Relaxed structures: Cmc21 ZrGeTe4(010) on Fm-3m CaF2(110)

1 cell of ZrGeTe4(010) on 2 of CaF2(110), with [100] along [1-10]; the film is strained by −2.1% and −4.0% in the plane and +3.2% along its normal. The learned potential PET-MAD placed the film on the substrate, for up to three pairs of terminations. DFT then relaxed up to 6 Å on each side of the interface, with the rest of the substrate held and the rest of the film rigid, and the same atoms of each slab alone.

The interface (20 Ca, 40 F, 6 Ge, 24 Te and 6 Zr atoms), relaxed in r2SCAN+rVV10:
96
Lattice="3.8374 0 0 0 10.8537 0 0 0 57.6" pbc="T T F"
F 0.003 1.426 6.878
F 0.003 4 6.886
F 0.003 6.853 6.878
F 0.003 9.427 6.886
Ca 1.921 2.713 7.066
Ca 1.921 8.14 7.066
Ca 0.001 0 8.737
Ca 0.001 5.427 8.737
F 1.921 1.349 8.84
F 1.921 4.078 8.842
F 1.921 6.775 8.84
F 1.921 9.505 8.842
F 0.001 1.355 10.724
F 0.001 4.071 10.725
F 0.001 6.782 10.724
F 0.001 9.498 10.725
Ca 1.919 2.713 10.76
Ca 1.919 8.14 10.76
Ca 0 0 12.654
F 1.919 1.357 12.654
F 1.919 4.07 12.654
Ca 0 5.427 12.654
F 1.919 6.784 12.654
F 1.919 9.497 12.654
F 0 1.357 14.572
Ca 1.919 2.713 14.572
F 0 4.07 14.572
F 0 6.784 14.572
Ca 1.919 8.14 14.572
F 0 9.497 14.572
Ca 0 0 16.491
F 1.919 1.357 16.491
F 1.919 4.07 16.491
Ca 0 5.427 16.491
F 1.919 6.784 16.491
F 1.919 9.497 16.491
F 0 1.357 18.41
Ca 1.919 2.713 18.41
F 0 4.07 18.41
F 0 6.784 18.41
Ca 1.919 8.14 18.41
F 0 9.497 18.41
F 1.919 1.355 20.325
F 1.918 4.074 20.322
Ca 3.837 5.433 20.296
F 1.918 6.792 20.333
F 1.918 9.494 20.341
Ca 0 10.852 20.297
F 0 1.372 22.201
F 3.837 4.059 22.195
F 3.835 6.793 22.216
F 3.837 9.504 22.243
Ca 1.918 2.72 22.288
Ca 1.917 8.141 22.313
Ca 0.001 0.049 24.002
Ca 3.835 5.39 23.995
F 1.92 1.303 24.134
F 1.916 4.117 24.142
F 1.913 6.701 24.125
F 1.918 9.57 24.208
Te 3.786 8.021 26.45
Te 3.791 5.559 27.655
Te 1.867 10.684 28.019
Zr 1.87 7.634 28.601
Ge 3.786 0.191 29.837
Te 1.867 3.062 29.766
Ge 1.869 5.601 30.566
Te 3.787 8.507 30.669
Zr 3.785 2.227 31.848
Te 3.788 5.234 32.363
Te 1.865 0.156 32.717
Te 1.868 2.542 34.079
Te 1.865 7.968 34.715
Te 1.864 5.581 36.075
Te 3.785 10.668 36.433
Zr 3.784 7.664 36.95
Te 3.785 3.047 38.144
Ge 1.864 0.174 38.239
Ge 3.786 5.596 38.941
Te 1.864 8.477 39.038
Zr 1.869 2.233 40.233
Te 1.869 5.234 40.749
Te 3.784 0.156 41.104
Te 3.787 2.542 42.466
Te 3.783 7.968 43.102
Te 3.783 5.581 44.462
Te 1.866 10.668 44.819
Zr 1.865 7.664 45.336
Te 1.869 3.085 46.515
Ge 3.783 0.208 46.602
Ge 1.865 5.634 47.329
Te 3.781 8.515 47.403
Zr 3.789 2.22 48.589
Te 3.783 5.273 49.129
Te 1.868 0.14 49.489
Te 1.872 2.577 50.766

The strained slab of Cmc21 ZrGeTe4(010) alone (6 Ge, 24 Te and 6 Zr atoms), relaxed in r2SCAN+rVV10:
36
Lattice="3.8374 0 0 0 10.8537 0 0 0 38.4" pbc="T T F"
Te 3.783 7.987 6.997
Te 3.783 5.573 8.282
Te 1.863 10.687 8.633
Zr 1.864 7.644 9.195
Ge 3.781 0.187 10.444
Te 1.862 3.061 10.377
Ge 1.864 5.606 11.17
Te 3.783 8.5 11.269
Zr 3.78 2.224 12.454
Te 3.782 5.233 12.967
Te 1.859 0.155 13.322
Te 1.862 2.541 14.684
Te 1.859 7.967 15.32
Te 1.858 5.58 16.68
Te 3.779 10.667 17.038
Zr 3.778 7.662 17.554
Te 3.779 3.046 18.748
Ge 1.859 0.172 18.843
Ge 3.781 5.595 19.546
Te 1.858 8.476 19.643
Zr 1.863 2.232 20.837
Te 1.863 5.233 21.354
Te 3.778 0.155 21.708
Te 3.781 2.541 23.07
Te 3.778 7.967 23.706
Te 3.777 5.58 25.066
Te 1.86 10.667 25.424
Zr 1.859 7.662 25.94
Te 1.863 3.084 27.119
Ge 3.777 0.207 27.207
Ge 1.859 5.633 27.934
Te 3.775 8.514 28.008
Zr 3.783 2.219 29.193
Te 3.777 5.272 29.734
Te 1.862 0.138 30.094
Te 1.866 2.575 31.37
